Relaxed point defects in Rb2InAs7Ge4 (Cm)

Each is one defect in a periodic cell, named by the atoms that it adds and removes. Nearby atoms may have rearranged, and its site needn't be the most stable one. Unless it was free, the lattice is the bulk crystal's, which may come from another functional.

Rb in place of one As atom (As27Ge16In4Rb9, charge +4), relaxed in r2SCAN:
56
Lattice="8.3225 5.7508 -0.0347 8.3225 -9.5847 -0.0347 -0.0041 -3.8339 -12.5203" pbc="T T T"
Rb 8.211 -9.545 -12.363
Rb 8.303 1.868 -12.38
Rb 8.336 -5.712 -12.044
Rb 8.486 -1.869 -11.746
Ge 12.735 -9.581 -11.567
Ge 4.457 -7.596 -11.501
Ge 12.745 -5.739 -11.508
Ge 4.414 -3.775 -11.409
As 11.202 -7.658 -11.32
As 2.84 -1.887 -11.291
As 2.908 -5.692 -11.157
As 11.27 -3.787 -11.213
Ge 14.778 -5.79 -10.024
Ge 6.445 -7.638 -9.914
Ge 6.326 -0.004 -9.856
Ge 6.35 -3.799 -9.8
Ge 11.608 -7.637 -8.904
Ge 3.15 -1.852 -8.888
Ge 3.363 -5.735 -8.75
Ge 11.754 -3.834 -8.82
As 14.156 -3.849 -8.553
As 13.997 -7.637 -8.52
As 5.753 -5.757 -8.398
As 5.516 -1.945 -8.375
As 10.315 -9.503 -7.969
As 10.48 -5.726 -7.901
As 10.572 -1.943 -7.818
As 2.159 -3.781 -7.735
Rb 7.88 -0.095 -6.719
Rb 16.105 -5.736 -6.371
Rb 7.727 -7.679 -6.215
Rb 7.965 -3.818 -6.205
In 4.1 -3.324 -6.019
In 11.744 -5.855 -5.579
In 11.904 -1.926 -5.536
In 2.973 0.037 -5.485
As 5.165 -5.545 -4.943
As 13.489 -3.995 -4.838
As 5.109 1.541 -4.664
As 5.229 -1.246 -4.556
As 9.676 -5.934 -3.845
As 9.88 -2.026 -3.725
As 9.472 -9.6 -3.579
Rb 8.216 1.161 -3.062
Ge 4.403 -5.341 -2.675
Ge 12.631 -4.015 -2.579
As 10.174 -4.049 -2.372
Ge 4.258 -1.718 -2.324
Ge 4.323 1.854 -2.335
As 10.181 -7.666 -2.209
As 1.878 -1.897 -2.239
As 10.829 -0.841 -1.827
As 13.128 -1.831 -1.483
As 13.772 -5.793 -1.335
As 5.436 -3.632 -1.302
As 5.443 0.061 -1.114

Rb in place of one As atom (As27Ge16In4Rb9, charge -2), relaxed in r2SCAN:
56
Lattice="8.3225 5.7508 -0.0347 8.3225 -9.5847 -0.0347 -0.0041 -3.8339 -12.5203" pbc="T T T"
Rb 16.582 -7.686 -12.585
Rb 8.29 -1.899 -12.486
Rb 8.37 -9.748 -11.912
Rb 8.468 -5.591 -11.813
Ge 12.774 -5.746 -11.658
Ge 12.762 -9.629 -11.641
Ge 4.419 -3.844 -11.557
Ge 4.448 -7.629 -11.54
As 11.231 -7.687 -11.331
As 11.282 -3.802 -11.258
As 2.89 -5.744 -11.17
As 2.901 -1.944 -11.186
Ge 6.402 -7.66 -9.96
Ge 14.694 -5.851 -10.043
Ge 6.374 -3.777 -9.969
Ge 6.378 -0.002 -9.997
Ge 11.617 -7.673 -8.872
Ge 3.376 -5.755 -8.751
Ge 11.727 -3.84 -8.849
Ge 3.341 -1.923 -8.758
As 14.019 -7.683 -8.551
As 14.135 -3.899 -8.579
As 5.796 -5.718 -8.491
As 5.755 -1.906 -8.487
As 10.488 -9.59 -7.804
As 10.548 -5.729 -7.849
As 10.612 -1.948 -7.785
As 2.218 -3.843 -7.72
Rb 7.663 0.1 -6.423
Rb 7.534 -7.809 -6.29
Rb 7.869 -3.821 -6.167
Rb 16.017 -5.744 -6.033
In 11.745 -5.768 -5.395
In 11.809 -1.896 -5.362
In 3.399 0.024 -5.355
In 3.436 -3.876 -5.318
As 5.078 -1.911 -4.784
As 5.124 1.89 -4.774
As 5.193 -5.717 -4.734
As 13.354 -3.859 -4.647
As 9.567 -1.347 -4.154
As 9.526 -6.296 -4.139
As 9.686 -9.636 -3.589
As 9.701 1.939 -3.578
Ge 4.44 -1.905 -2.451
Ge 4.413 1.937 -2.465
Ge 4.446 -5.782 -2.439
Ge 12.378 -3.829 -2.357
As 10.247 -7.63 -2.296
As 10.273 -0.053 -2.278
Rb 8.897 -3.807 -2.179
As 2.026 -1.92 -2.093
As 13.776 -5.741 -1.366
As 13.822 -1.94 -1.362
As 5.466 -3.828 -1.274
As 5.469 0.011 -1.291

Rb in place of one As atom (As27Ge16In4Rb9, charge -4), loosely relaxed in r2SCAN:
56
Lattice="8.3225 5.7508 -0.0347 8.3225 -9.5847 -0.0347 -0.0041 -3.8339 -12.5203" pbc="T T T"
Rb 0.107 -3.749 -12.399
Rb 8.455 -9.331 -12.139
Ge 12.841 -9.512 -11.474
Ge 12.936 -5.376 -11.518
Ge 4.135 -3.798 -11.47
Ge 11.91 -2.449 -11.442
As 11.502 -7.483 -11.158
As 2.651 -5.69 -11.062
As 2.855 -1.732 -11.042
Rb 9.402 -5.021 -10.8
Ge 6 -7.744 -10.257
Ge 6.253 -3.797 -10.152
Ge 14.929 -5.758 -9.952
Ge 6.542 -0.013 -9.943
Ge 11.936 -3.805 -8.954
Ge 11.867 -7.609 -8.716
As 5.76 -5.768 -8.684
Ge 3.326 -5.733 -8.744
Ge 3.392 -1.872 -8.641
As 14.303 -7.667 -8.466
As 14.341 -3.808 -8.457
As 5.827 -1.945 -8.511
As 10.617 -9.499 -7.732
As 10.717 -5.747 -7.652
As 10.759 -1.951 -7.661
As 2.245 -3.805 -7.646
Rb 7.879 -7.569 -6.266
Rb 7.828 -3.839 -6.344
Rb 7.813 -0.062 -6.222
Rb 16.302 -5.755 -6.059
In 12.199 -1.893 -5.468
In 11.967 -5.701 -5.362
In 3.356 -3.942 -5.22
In 3.319 0.146 -5.218
As 13.722 -3.87 -4.727
As 5.296 -5.621 -4.631
As 4.834 -1.886 -4.593
As 5.17 1.899 -4.61
As 10.058 -2.023 -3.874
As 9.809 -5.497 -3.726
As 9.542 -9.146 -3.606
As 9.637 1.437 -3.534
As 1.334 -1.896 -2.637
Ge 13.009 -3.783 -2.413
Ge 3.758 -1.973 -2.386
Ge 4.285 2.022 -2.36
Ge 4.542 -5.82 -2.323
As 10.185 -7.291 -2.195
As 10.518 -3.741 -2.234
Rb 7.369 -2.048 -2.152
As 10.432 -0.4 -2.147
As 14.076 -1.908 -1.255
As 13.851 -5.774 -1.217
As 4.932 -0.046 -1.246
As 4.899 -3.782 -1.035
Rb 8.321 1.918 -0.144

Rb in place of one As atom (As27Ge16In4Rb9, charge -1, atomic moments summing to 0.6 μB), relaxed in r2SCAN:
56
Lattice="8.3225 5.7508 -0.0347 8.3225 -9.5847 -0.0347 -0.0041 -3.8339 -12.5203" pbc="T T T"
Rb 16.586 -7.69 -12.556
Rb 8.295 -1.897 -12.464
Rb 8.379 -9.749 -11.924
Rb 8.486 -5.598 -11.764
Ge 12.77 -9.628 -11.628
Ge 12.783 -5.753 -11.649
Ge 4.452 -7.635 -11.528
Ge 4.432 -3.843 -11.542
As 11.239 -7.692 -11.324
As 11.288 -3.809 -11.266
As 2.898 -5.745 -11.177
As 2.909 -1.945 -11.19
Ge 6.408 -7.668 -9.952
Ge 14.708 -5.845 -10.036
Ge 6.387 -3.778 -9.954
Ge 6.388 -0.007 -9.986
Ge 11.629 -7.68 -8.873
Ge 11.724 -3.848 -8.859
Ge 3.383 -5.759 -8.759
Ge 3.35 -1.92 -8.765
As 14.026 -7.681 -8.551
As 14.126 -3.9 -8.574
As 5.798 -5.725 -8.487
As 5.756 -1.909 -8.477
As 10.529 -5.736 -7.876
As 10.49 -9.592 -7.808
As 10.588 -1.953 -7.823
As 2.225 -3.842 -7.735
Rb 7.697 0.11 -6.457
Rb 7.592 -7.81 -6.321
Rb 7.878 -3.825 -6.212
Rb 16.047 -5.746 -6.097
In 11.676 -5.779 -5.425
In 11.748 -1.899 -5.405
In 3.402 0.013 -5.377
In 3.433 -3.862 -5.344
As 5.132 -1.911 -4.751
As 5.187 -5.739 -4.719
As 5.127 1.912 -4.747
As 13.344 -3.867 -4.635
As 9.514 -6.267 -4.089
As 9.557 -1.342 -4.148
As 9.687 -9.645 -3.621
As 9.703 1.955 -3.606
Ge 4.428 -5.787 -2.418
Ge 4.444 -1.904 -2.426
Ge 4.403 1.941 -2.431
As 10.241 -7.653 -2.29
Ge 12.337 -3.829 -2.334
As 10.262 -0.033 -2.282
Rb 8.848 -3.764 -2.138
As 2.022 -1.913 -2.117
As 13.767 -5.727 -1.364
As 13.811 -1.952 -1.367
As 5.457 -3.835 -1.266
As 5.476 0.014 -1.28

Rb in place of one As atom (As27Ge16In4Rb9, charge -3, atomic moments summing to 0.5 μB), relaxed in r2SCAN:
56
Lattice="8.3225 5.7508 -0.0347 8.3225 -9.5847 -0.0347 -0.0041 -3.8339 -12.5203" pbc="T T T"
Rb 8.377 -13.336 -12.467
Rb 8.427 -9.374 -12.136
Ge 12.874 -9.576 -11.475
Ge 4.226 -3.779 -11.472
Ge 11.877 -2.172 -11.467
Ge 12.941 -5.591 -11.389
As 11.48 -7.61 -11.135
As 2.881 -1.776 -11.058
As 2.67 -5.605 -11.047
Rb 9.418 -5.041 -10.935
Ge 6.003 -7.636 -10.3
Ge 6.301 -3.793 -10.081
Ge 14.99 -5.817 -9.905
Ge 6.559 -0.035 -9.907
Ge 12.001 -3.871 -9.035
Ge 11.862 -7.667 -8.7
Ge 3.341 -5.704 -8.713
As 5.773 -5.756 -8.636
Ge 3.389 -1.904 -8.644
As 6.066 -9.543 -8.512
As 5.822 -1.944 -8.467
As 14.292 -7.705 -8.425
As 10.78 -2.004 -7.771
As 10.601 -9.54 -7.729
As 10.752 -5.735 -7.725
As 2.213 -3.804 -7.62
Rb 7.872 -7.574 -6.264
Rb 7.839 -3.835 -6.335
Rb 7.821 -0.063 -6.169
Rb 16.29 -5.768 -5.996
In 12.174 -1.907 -5.512
In 11.963 -5.683 -5.382
In 3.342 -3.914 -5.198
In 3.332 0.132 -5.23
As 13.716 -3.851 -4.714
As 5.252 -5.628 -4.621
As 4.866 -1.882 -4.588
As 5.164 1.908 -4.639
As 10.035 -2.04 -3.901
As 9.816 -5.52 -3.73
As 9.557 -9.146 -3.607
As 9.618 1.517 -3.504
As 1.385 -1.843 -2.572
Ge 12.961 -3.763 -2.409
Ge 3.804 -1.927 -2.384
Ge 4.298 2.038 -2.383
Ge 4.436 -5.798 -2.329
As 10.196 -7.304 -2.185
As 10.485 -3.741 -2.249
As 10.347 -0.385 -2.185
Rb 7.389 -2.086 -2.136
As 5.008 -0.011 -1.258
As 13.848 -5.749 -1.238
As 13.958 -1.868 -1.196
As 4.879 -3.769 -1.057
Rb 8.288 1.937 -0.153

In in place of one Rb atom (As28Ge16In5Rb7, charge -2), loosely relaxed in r2SCAN:
56
Lattice="8.3225 5.7508 -0.0347 8.3225 -9.5847 -0.0347 -0.0041 -3.8339 -12.5203" pbc="T T T"
Rb 8.292 -5.755 -12.452
Rb 8.274 -1.821 -12.489
Rb 8.3 -9.676 -12.435
In 0.686 -3.826 -12.314
Ge 12.753 -9.567 -11.598
Ge 4.383 -7.689 -11.559
Ge 12.778 -5.764 -11.599
Ge 4.408 -3.837 -11.547
As 11.232 -7.658 -11.224
As 2.873 -5.748 -11.165
As 11.218 -3.869 -11.218
As 2.893 -1.915 -11.167
Ge 14.797 -5.775 -10.063
Ge 6.407 -7.67 -10.041
Ge 6.42 -3.834 -10.023
Ge 6.462 0.018 -10.048
Ge 11.741 -7.664 -8.813
Ge 3.365 -5.751 -8.754
Ge 11.737 -3.851 -8.808
Ge 3.39 -1.921 -8.754
As 14.169 -7.678 -8.567
As 14.159 -3.833 -8.57
As 5.792 -5.753 -8.537
As 5.815 -1.916 -8.534
As 10.535 -9.572 -7.835
As 10.563 -5.761 -7.8
As 2.201 -3.836 -7.761
As 10.561 -1.937 -7.794
Rb 7.738 -7.638 -6.186
Rb 16.053 -5.791 -6.16
Rb 7.695 -3.823 -6.15
Rb 7.671 -0.023 -6.08
In 11.719 -5.729 -5.386
In 11.762 -1.934 -5.409
In 3.367 0.008 -5.398
In 3.333 -3.867 -5.329
As 5.06 -5.739 -4.758
As 13.428 -3.847 -4.8
As 4.974 -1.924 -4.742
As 5.014 1.904 -4.732
As 9.556 -9.543 -3.753
As 9.637 -5.661 -3.666
As 9.659 -1.973 -3.716
As 9.596 1.832 -3.635
Ge 12.686 -3.837 -2.501
Ge 12.618 -0.024 -2.499
Ge 4.197 -1.88 -2.449
Ge 4.241 1.893 -2.442
As 10.099 -7.75 -2.261
As 10.233 -3.835 -2.252
As 10.167 -0.047 -2.287
As 1.737 -1.764 -2.222
As 13.686 -5.788 -1.37
As 13.746 -1.915 -1.364
As 5.294 -3.808 -1.339
As 5.356 -0.01 -1.313

In in place of one Ge atom (As28Ge15In5Rb8, charge +1), relaxed in r2SCAN:
56
Lattice="8.3225 5.7508 -0.0347 8.3225 -9.5847 -0.0347 -0.0041 -3.8339 -12.5203" pbc="T T T"
Rb 8.278 -9.603 -12.397
Rb 16.613 -7.624 -12.425
Rb 8.253 -5.792 -12.449
Rb 8.245 -1.858 -12.442
Ge 4.335 -3.836 -11.701
Ge 12.723 -9.563 -11.59
Ge 12.657 -5.753 -11.588
Ge 4.365 -7.691 -11.544
As 11.154 -7.682 -11.227
As 2.865 -5.76 -11.185
As 11.129 -3.834 -11.216
As 2.887 -1.901 -11.186
Ge 14.666 -5.75 -10.069
Ge 6.385 -7.744 -10.007
Ge 6.412 0.086 -10.005
In 5.951 -3.841 -9.622
Ge 11.662 -7.661 -8.814
Ge 11.659 -3.852 -8.806
Ge 3.369 -1.894 -8.751
Ge 3.34 -5.785 -8.745
As 14.087 -7.628 -8.562
As 14.085 -3.872 -8.563
As 5.752 -6.038 -8.301
As 5.786 -1.634 -8.31
As 10.483 -9.59 -7.819
As 10.465 -5.757 -7.817
As 2.225 -3.831 -7.753
As 10.469 -1.93 -7.803
Rb 16.054 -5.748 -6.24
Rb 7.78 -7.723 -6.053
Rb 7.736 -3.838 -6.074
Rb 7.803 0.072 -6.063
In 11.731 -5.743 -5.464
In 3.469 -3.836 -5.392
In 11.747 -1.914 -5.44
In 3.42 0.001 -5.414
As 5.089 -5.768 -4.764
As 13.39 -3.84 -4.835
As 5.098 -1.898 -4.799
As 5.067 1.929 -4.826
As 9.659 -9.588 -3.681
As 9.651 -5.749 -3.69
As 9.654 -1.909 -3.685
As 9.677 1.945 -3.699
Ge 4.368 -5.761 -2.469
Ge 12.698 -3.825 -2.529
Ge 4.396 -1.931 -2.499
Ge 4.385 1.938 -2.52
As 10.271 -7.663 -2.213
As 10.258 -3.834 -2.208
As 1.958 -1.907 -2.169
As 10.246 0.019 -2.208
As 13.716 -5.742 -1.356
As 5.427 0.008 -1.371
As 5.38 -3.847 -1.296
As 13.692 -1.922 -1.327

In in place of one As atom (As27Ge16In5Rb8, charge -2), loosely relaxed in r2SCAN:
56
Lattice="8.3225 5.7508 -0.0347 8.3225 -9.5847 -0.0347 -0.0041 -3.8339 -12.5203" pbc="T T T"
Rb 8.306 -1.905 -12.376
Rb 8.264 1.912 -12.447
Rb 8.205 -9.666 -12.25
Rb 8.216 -5.646 -12.281
Ge 12.727 -9.588 -11.6
Ge 12.712 -5.765 -11.62
Ge 4.381 -7.663 -11.546
Ge 4.387 -3.833 -11.529
As 11.165 -7.68 -11.275
As 2.86 -5.745 -11.165
As 11.2 -3.843 -11.223
As 2.873 -1.913 -11.176
Ge 6.384 -7.653 -10.005
Ge 14.69 -5.807 -10.046
Ge 6.383 -3.809 -9.972
Ge 6.385 -0.001 -9.984
Ge 11.659 -7.665 -8.826
Ge 3.363 -5.761 -8.751
Ge 11.7 -3.852 -8.811
Ge 3.356 -1.912 -8.759
As 14.123 -3.853 -8.586
As 14.077 -7.686 -8.528
As 5.783 -5.739 -8.501
As 5.774 -1.913 -8.483
As 10.516 -9.59 -7.78
As 10.543 -5.741 -7.776
As 2.208 -3.836 -7.75
As 10.563 -1.941 -7.783
Rb 7.691 -7.712 -6.22
Rb 16.015 -5.73 -6.21
Rb 7.742 0.037 -6.232
Rb 7.81 -3.84 -6.03
In 11.739 -5.752 -5.367
In 3.458 -3.835 -5.388
In 11.733 -1.926 -5.358
In 3.453 0.004 -5.389
As 5.096 -5.752 -4.761
As 5.105 -1.915 -4.763
As 5.102 1.91 -4.752
As 13.413 -3.838 -4.748
As 9.565 -5.985 -3.815
As 9.553 -1.694 -3.812
As 9.67 -9.616 -3.699
As 9.677 1.965 -3.703
Ge 4.348 -5.752 -2.466
Ge 4.374 -1.926 -2.462
Ge 4.364 1.918 -2.456
Ge 12.575 -3.846 -2.441
As 10.213 -7.706 -2.252
As 10.193 0.044 -2.26
As 1.93 -1.911 -2.183
In 9.897 -3.84 -2.045
As 13.746 -1.896 -1.352
As 13.766 -5.783 -1.334
As 5.392 -3.838 -1.297
As 5.384 -0.01 -1.288

In in place of one As atom (As27Ge16In5Rb8, charge -1, atomic moments summing to 0.5 μB), relaxed in r2SCAN:
56
Lattice="8.3225 5.7508 -0.0347 8.3225 -9.5847 -0.0347 -0.0041 -3.8339 -12.5203" pbc="T T T"
Rb 8.285 1.905 -12.388
Rb 8.263 -9.644 -12.303
Rb 8.271 -5.684 -12.312
Rb 8.311 -1.905 -12.341
Ge 12.721 -9.593 -11.579
Ge 12.715 -5.75 -11.591
Ge 4.394 -7.665 -11.53
Ge 4.393 -3.835 -11.525
As 11.181 -7.672 -11.264
As 2.869 -5.75 -11.164
As 11.194 -3.832 -11.217
As 2.868 -1.92 -11.177
Ge 6.394 -7.662 -9.986
Ge 14.697 -5.778 -10.033
Ge 6.393 -3.828 -9.977
Ge 6.379 0.003 -9.979
Ge 11.647 -7.664 -8.816
Ge 11.681 -3.842 -8.801
Ge 3.358 -1.918 -8.762
Ge 3.363 -5.76 -8.747
As 14.101 -3.85 -8.559
As 14.059 -7.669 -8.541
As 5.784 -5.744 -8.494
As 5.776 -1.921 -8.493
As 10.508 -9.593 -7.793
As 10.505 -5.742 -7.797
As 10.525 -1.931 -7.79
As 2.205 -3.834 -7.749
Rb 7.715 0.055 -6.255
Rb 7.676 -7.725 -6.235
Rb 16.011 -5.742 -6.198
Rb 7.774 -3.844 -6.081
In 11.685 -5.765 -5.375
In 3.455 -3.827 -5.387
In 11.684 -1.912 -5.362
In 3.446 -0.003 -5.398
As 5.072 -5.767 -4.764
As 13.36 -3.841 -4.758
As 5.108 -1.911 -4.764
As 5.069 1.925 -4.76
As 9.495 -6.021 -3.798
As 9.495 -1.644 -3.787
As 9.676 -9.642 -3.684
As 9.676 1.974 -3.686
Ge 4.362 -5.756 -2.463
Ge 4.395 -1.919 -2.459
Ge 4.363 1.912 -2.458
Ge 12.689 -3.841 -2.418
In 10.054 -3.836 -2.305
As 10.215 -7.738 -2.229
As 1.951 -1.919 -2.155
As 10.215 0.078 -2.221
As 13.765 -5.791 -1.315
As 5.4 -3.842 -1.289
As 13.765 -1.891 -1.322
As 5.398 -0.001 -1.282

Ge in place of one Rb atom (As28Ge17In4Rb7, charge +1), loosely relaxed in r2SCAN:
56
Lattice="8.3225 5.7508 -0.0347 8.3225 -9.5847 -0.0347 -0.0041 -3.8339 -12.5203" pbc="T T T"
Rb 8.303 1.924 -12.362
Rb 8.349 -9.572 -12.314
Rb 8.364 -5.747 -12.324
Rb 8.334 -1.912 -12.337
Ge 12.78 -5.746 -11.57
Ge 4.414 -3.834 -11.556
Ge 12.759 -9.596 -11.548
Ge 4.441 -7.659 -11.486
As 11.251 -7.665 -11.221
As 2.893 -5.75 -11.202
As 11.25 -3.836 -11.22
As 2.885 -1.918 -11.211
Ge 14.771 -5.746 -10.005
Ge 6.411 -3.842 -10.004
Ge 6.439 -7.633 -9.888
Ge 6.428 -0.048 -9.908
Ge 11.728 -7.646 -8.806
Ge 3.297 -5.746 -8.775
Ge 11.709 -3.854 -8.801
Ge 3.298 -1.938 -8.789
As 14.143 -7.673 -8.521
As 5.716 -5.646 -8.455
As 14.126 -3.834 -8.504
As 5.718 -2.031 -8.464
As 10.474 -1.942 -7.862
As 10.506 -9.567 -7.845
As 10.541 -5.755 -7.794
As 2.066 -3.837 -7.828
Rb 7.799 -7.456 -6.208
Rb 16.051 -5.722 -6.193
Rb 7.772 -0.202 -6.216
Ge 6.317 -3.874 -6.112
In 3.261 -3.825 -5.457
In 11.635 -1.996 -5.478
In 3.406 0.065 -5.457
In 11.811 -5.745 -5.444
As 5.012 -5.77 -4.841
As 13.418 -3.777 -4.811
As 5.053 -1.927 -4.823
As 5.131 1.891 -4.778
As 9.689 -9.576 -3.696
As 9.687 -5.731 -3.72
As 9.624 -1.919 -3.658
As 9.62 1.915 -3.65
Ge 12.717 -3.815 -2.499
Ge 4.428 -1.954 -2.452
Ge 4.402 1.908 -2.474
Ge 4.427 -5.718 -2.45
As 10.28 -7.645 -2.222
As 10.271 -3.843 -2.197
As 1.976 -1.913 -2.177
As 10.303 0.005 -2.197
As 13.738 -5.75 -1.331
As 5.46 -3.834 -1.259
As 13.771 -1.905 -1.348
As 5.435 -0.014 -1.314

Ge in place of one Rb atom (As28Ge17In4Rb7, charge -1), loosely relaxed in r2SCAN:
56
Lattice="8.3225 5.7508 -0.0347 8.3225 -9.5847 -0.0347 -0.0041 -3.8339 -12.5203" pbc="T T T"
Rb 8.241 -5.714 -12.517
Rb 8.233 -9.911 -12.329
Rb 8.276 -1.609 -12.307
Ge 15.495 -7.676 -11.816
Ge 12.467 -9.574 -11.582
Ge 4.392 -7.669 -11.556
Ge 12.449 -5.81 -11.585
Ge 4.373 -3.837 -11.561
As 10.925 -7.697 -11.175
As 2.892 -5.758 -11.182
As 11.103 -3.739 -11.197
As 2.763 -2.032 -11.155
Ge 6.451 -7.676 -10.099
Ge 14.414 -6.019 -10.119
Ge 6.441 -3.837 -10.109
Ge 6.107 0.232 -10.085
Ge 11.459 -7.69 -8.762
Ge 3.476 -5.766 -8.787
Ge 11.766 -3.839 -8.83
Ge 3.445 -1.935 -8.79
As 14.224 -3.896 -8.689
As 5.898 -5.756 -8.575
As 5.907 -1.884 -8.644
As 13.86 -7.688 -8.419
As 10.475 -9.691 -7.759
As 10.484 -5.675 -7.773
As 10.656 -1.924 -7.773
As 2.342 -3.859 -7.737
Rb 7.744 -7.699 -6.189
Rb 16.054 -5.781 -6.227
Rb 7.743 -3.817 -6.195
Rb 7.782 0.004 -6.201
In 11.774 -5.749 -5.428
In 3.557 -3.854 -5.375
In 11.866 -1.922 -5.406
In 3.435 -0.014 -5.374
As 13.456 -3.873 -4.758
As 5.138 -1.89 -4.764
As 5.079 1.91 -4.76
As 5.178 -5.772 -4.683
As 9.723 1.946 -3.766
As 9.651 -9.609 -3.713
As 9.664 -5.769 -3.714
As 9.709 -1.929 -3.737
Ge 12.694 -3.855 -2.47
Ge 4.366 -1.916 -2.476
Ge 12.695 -0.045 -2.442
Ge 4.346 1.944 -2.444
As 10.24 0.016 -2.256
As 10.223 -7.692 -2.211
As 10.228 -3.853 -2.236
As 1.913 -1.916 -2.197
As 5.382 -3.839 -1.304
As 5.374 0.003 -1.31
As 13.675 -5.704 -1.201
As 13.669 -2.005 -1.19

Ge in place of one Rb atom (As28Ge17In4Rb7, charge -3), loosely relaxed in r2SCAN:
56
Lattice="8.3225 5.7508 -0.0347 8.3225 -9.5847 -0.0347 -0.0041 -3.8339 -12.5203" pbc="T T T"
Rb 8.28 -9.598 -12.432
Rb 8.286 1.91 -12.399
Rb 8.278 -1.867 -12.278
Ge 12.723 -9.617 -11.593
Ge 4.419 -7.673 -11.553
Ge 12.685 -5.775 -11.586
Ge 4.435 -3.85 -11.53
As 11.195 -7.717 -11.221
As 2.899 -5.759 -11.183
As 11.186 -3.832 -11.241
As 2.869 -1.95 -11.204
Ge 14.721 -5.774 -10.074
Ge 6.408 -7.66 -10.004
Ge 6.434 -3.872 -9.968
Ge 6.403 -0.044 -10
Ge 11.733 -7.702 -8.824
Ge 3.388 -5.782 -8.766
Ge 11.713 -3.853 -8.83
Ge 3.407 -1.933 -8.783
As 14.15 -7.695 -8.568
As 14.14 -3.865 -8.565
As 5.801 -5.762 -8.482
As 5.823 -1.948 -8.48
As 10.542 -5.794 -7.891
As 10.559 -9.606 -7.794
As 2.215 -3.845 -7.768
As 10.5 -1.952 -7.838
Rb 7.662 -7.49 -6.193
Rb 16.069 -5.737 -6.125
Rb 7.723 -0.154 -6.118
Ge 8.521 -3.693 -5.727
In 11.729 -5.751 -5.507
In 3.374 -3.825 -5.353
In 11.578 -1.928 -5.374
In 3.42 0.002 -5.347
As 13.329 -3.803 -4.823
As 4.933 -5.778 -4.674
As 5.07 -1.943 -4.743
As 5.046 1.935 -4.698
As 9.402 -5.437 -4.226
As 9.311 -2.178 -3.915
As 9.663 -9.481 -3.622
As 9.606 1.951 -3.625
Ge 12.546 -3.859 -2.536
As 10.075 -3.98 -2.365
Ge 4.341 -1.91 -2.434
Ge 12.531 0.065 -2.406
Ge 4.277 1.893 -2.391
As 1.86 -1.872 -2.196
As 10.24 -7.741 -2.041
As 10.206 0.339 -1.935
As 13.676 -5.739 -1.362
As 13.591 -1.926 -1.366
As 5.451 -3.812 -1.28
As 5.445 -0.016 -1.28
Rb 8.347 -1.908 -0.062

Ge in place of one Rb atom (As28Ge17In4Rb7, charge -2, atomic moments summing to 0.5 μB), loosely relaxed in r2SCAN:
56
Lattice="8.3225 5.7508 -0.0347 8.3225 -9.5847 -0.0347 -0.0041 -3.8339 -12.5203" pbc="T T T"
Rb 8.295 -9.607 -12.471
Rb 8.276 -5.734 -12.407
Rb 8.256 1.885 -12.398
Rb 8.237 -1.928 -12.348
Ge 12.673 -9.623 -11.58
Ge 12.693 -5.774 -11.568
Ge 4.373 -7.677 -11.535
Ge 4.35 -3.857 -11.529
As 11.173 -7.696 -11.21
As 2.828 -5.779 -11.166
As 11.176 -3.85 -11.212
As 2.808 -1.944 -11.184
Ge 14.728 -5.766 -10.062
Ge 6.377 -7.669 -9.993
Ge 6.358 -3.858 -9.973
Ge 6.368 -0.072 -10.019
Ge 11.699 -7.701 -8.81
Ge 3.366 -5.788 -8.755
Ge 11.69 -3.879 -8.801
Ge 3.347 -1.938 -8.774
As 14.12 -7.709 -8.597
As 14.117 -3.856 -8.553
As 5.783 -5.766 -8.473
As 5.762 -1.954 -8.479
As 10.514 -9.6 -7.8
As 10.527 -5.8 -7.833
As 2.193 -3.867 -7.761
As 10.511 -1.98 -7.776
Rb 16.062 -5.764 -6.195
Rb 7.674 -0.14 -6.154
Rb 7.773 -7.458 -6.094
Ge 8.587 -3.521 -5.751
In 11.785 -5.703 -5.484
In 3.42 -3.838 -5.388
In 11.779 -1.912 -5.418
In 3.389 -0.039 -5.368
As 13.461 -3.811 -4.795
As 5.066 -5.72 -4.72
As 5.065 -1.939 -4.736
As 4.992 1.901 -4.71
As 9.522 -5.177 -4.154
As 9.586 -1.965 -3.809
As 9.612 -9.63 -3.671
As 9.632 1.892 -3.687
Ge 12.673 -3.836 -2.509
Ge 12.624 0.025 -2.465
Ge 4.311 -1.923 -2.441
Ge 4.177 1.873 -2.424
As 10.212 -3.76 -2.289
As 10.099 -7.802 -2.223
As 1.849 -1.974 -2.185
As 10.209 0.134 -2.134
As 13.628 -5.8 -1.347
As 5.391 -3.821 -1.276
As 13.679 -1.913 -1.325
As 5.354 -0.012 -1.28

Ge in place of one As atom (As27Ge17In4Rb8, charge +1), relaxed in r2SCAN:
56
Lattice="8.3225 5.7508 -0.0347 8.3225 -9.5847 -0.0347 -0.0041 -3.8339 -12.5203" pbc="T T T"
Rb 8.331 -9.575 -12.334
Rb 8.331 -5.776 -12.294
Rb 8.309 -1.926 -12.279
Rb 8.325 1.939 -12.292
Ge 12.765 -9.59 -11.613
Ge 12.736 -5.734 -11.558
Ge 4.441 -3.861 -11.562
Ge 4.384 -7.679 -11.434
As 2.919 -1.926 -11.265
As 11.232 -7.68 -11.241
As 2.884 -5.749 -11.183
As 11.187 -3.843 -11.163
Ge 14.746 -5.738 -10.016
Ge 6.422 -3.86 -9.98
Ge 6.424 -0.026 -10
Ge 6.404 -7.662 -9.934
Ge 11.733 -7.692 -8.822
Ge 3.364 -5.716 -8.782
Ge 11.72 -3.845 -8.766
Ge 3.36 -1.941 -8.84
As 14.142 -7.685 -8.563
As 5.771 -5.737 -8.467
As 14.129 -3.843 -8.504
As 5.768 -1.939 -8.529
As 2.054 -3.821 -7.955
As 10.526 -9.618 -7.854
As 10.567 -5.784 -7.794
As 10.536 -1.889 -7.819
Rb 7.882 -3.834 -6.335
Rb 7.786 -7.63 -6.214
Rb 16.021 -5.741 -6.239
Rb 7.71 -0.068 -6.242
In 11.849 -5.756 -5.471
In 2.723 -3.822 -5.384
In 11.709 -1.761 -5.442
In 3.383 -0.148 -5.436
As 13.436 -3.684 -4.807
As 5.114 1.767 -4.788
As 5.005 -5.246 -4.669
As 5.005 -2.432 -4.667
As 9.732 -5.744 -3.766
As 9.645 -9.615 -3.703
As 9.637 -1.871 -3.687
Ge 9.164 1.919 -3.478
Ge 12.687 -3.785 -2.502
Ge 4.376 1.871 -2.481
Ge 4.26 -2.013 -2.356
Ge 12.575 0.097 -2.39
As 10.247 -7.67 -2.258
As 10.239 -3.825 -2.254
As 1.815 -1.882 -2.115
As 10.132 -0.019 -2.133
As 13.73 -5.749 -1.405
As 13.704 -1.858 -1.352
As 5.411 -0.06 -1.351
As 5.371 -3.84 -1.164
